Relaxed structures: PdSe2 on ZrNI

In the stack, the two sheets are strained by up to about 3% to share a cell.

The stack (I30N30Pd10Se20Zr30), relaxed in r2SCAN+rVV10:
120
Lattice="13.0831 0 0 -0.4428 13.208 0 0 0 25.965" pbc="T T F"
I 2.016 0.587 6.948
I 11.58 1.467 6.948
I 8.062 2.348 6.948
I 4.544 3.229 6.948
I 1.025 4.109 6.949
I 10.59 4.99 6.949
I 7.072 5.87 6.948
I 3.553 6.75 6.948
I 0.035 7.631 6.948
I 9.6 8.511 6.948
I 6.081 9.392 6.948
I 2.563 10.273 6.948
I 12.128 11.153 6.948
I 8.609 12.033 6.948
I 5.091 12.914 6.948
Zr -0.001 -0.001 9.172
Zr 9.564 0.879 9.174
Zr 6.046 1.76 9.175
Zr 2.529 2.641 9.175
Zr 12.092 3.521 9.175
Zr 8.574 4.402 9.176
Zr 5.057 5.283 9.175
Zr 1.537 6.162 9.175
Zr 11.103 7.043 9.175
Zr 7.585 7.923 9.173
Zr 4.066 8.803 9.175
Zr 0.547 9.684 9.175
Zr 10.114 10.566 9.174
Zr 6.593 11.446 9.174
Zr 3.076 12.327 9.174
N 7.546 0.287 9.598
N 4.028 1.168 9.598
N 0.511 2.048 9.598
N 10.075 2.928 9.6
N 6.557 3.81 9.6
N 3.04 4.69 9.6
N 12.604 5.569 9.6
N 9.086 6.45 9.599
N 5.568 7.329 9.598
N 2.048 8.21 9.599
N 11.612 9.091 9.599
N 8.096 9.971 9.597
N 4.576 10.852 9.598
N 1.058 11.734 9.597
N 10.623 12.614 9.597
N -0.001 0.006 11.354
N 9.567 0.886 11.354
N 6.047 1.768 11.356
N 2.53 2.65 11.359
N 12.095 3.53 11.359
N 8.576 4.41 11.36
N 5.058 5.29 11.362
N 1.54 6.168 11.36
N 11.105 7.048 11.359
N 7.585 7.927 11.356
N 4.07 8.807 11.354
N 0.548 9.692 11.355
N 10.117 10.576 11.356
N 6.596 11.455 11.355
N 3.079 12.336 11.353
Zr 7.549 0.293 11.778
Zr 4.03 1.174 11.781
Zr 0.511 2.053 11.779
Zr 10.077 2.934 11.78
Zr 6.557 3.815 11.783
Zr 3.042 4.695 11.783
Zr 12.605 5.577 11.783
Zr 9.086 6.458 11.782
Zr 5.57 7.338 11.783
Zr 2.05 8.218 11.778
Zr 11.615 9.1 11.781
Zr 8.098 9.98 11.776
Zr 4.58 10.86 11.777
Zr 1.059 11.741 11.775
Zr 10.626 12.622 11.781
I 2.005 0.583 13.981
I 11.572 1.461 14.01
I 8.062 2.336 13.989
I 4.542 3.221 14.021
I 1.029 4.109 14.019
I 10.589 4.989 14.033
I 7.074 5.871 14.033
I 3.55 6.754 14.025
I 0.034 7.64 14.016
I 9.595 8.523 13.984
I 6.092 9.4 14.001
I 2.575 10.27 13.976
I 12.135 11.154 14.022
I 8.608 12.035 14.006
I 5.085 12.914 14.025
Se 2.65 0.551 17.534
Se 12.917 2.47 17.506
Se 7.786 3.202 17.516
Se 4.974 5.111 17.5
Se -0.154 5.824 17.509
Se 10.124 7.742 17.528
Se 4.981 8.466 17.514
Se 2.168 10.397 17.529
Se 10.136 11.109 17.508
Se 7.321 13.036 17.494
Pd 0.309 0.169 18.193
Pd 9.426 1.491 18.187
Pd 5.455 2.812 18.192
Pd 1.491 4.132 18.195
Pd 10.599 5.445 18.199
Pd 6.633 6.776 18.192
Pd 2.656 8.092 18.196
Pd 11.778 9.415 18.196
Pd 7.805 10.734 18.187
Pd 3.841 12.057 18.196
Se 5.935 0.516 18.902
Se 3.133 2.448 18.914
Se 11.076 3.152 18.901
Se 8.271 5.088 18.912
Se 3.141 5.798 18.901
Se 0.333 7.721 18.894
Se 8.279 8.442 18.907
Se 5.48 10.364 18.893
Se 0.334 11.085 18.92
Se 10.622 13.008 18.892
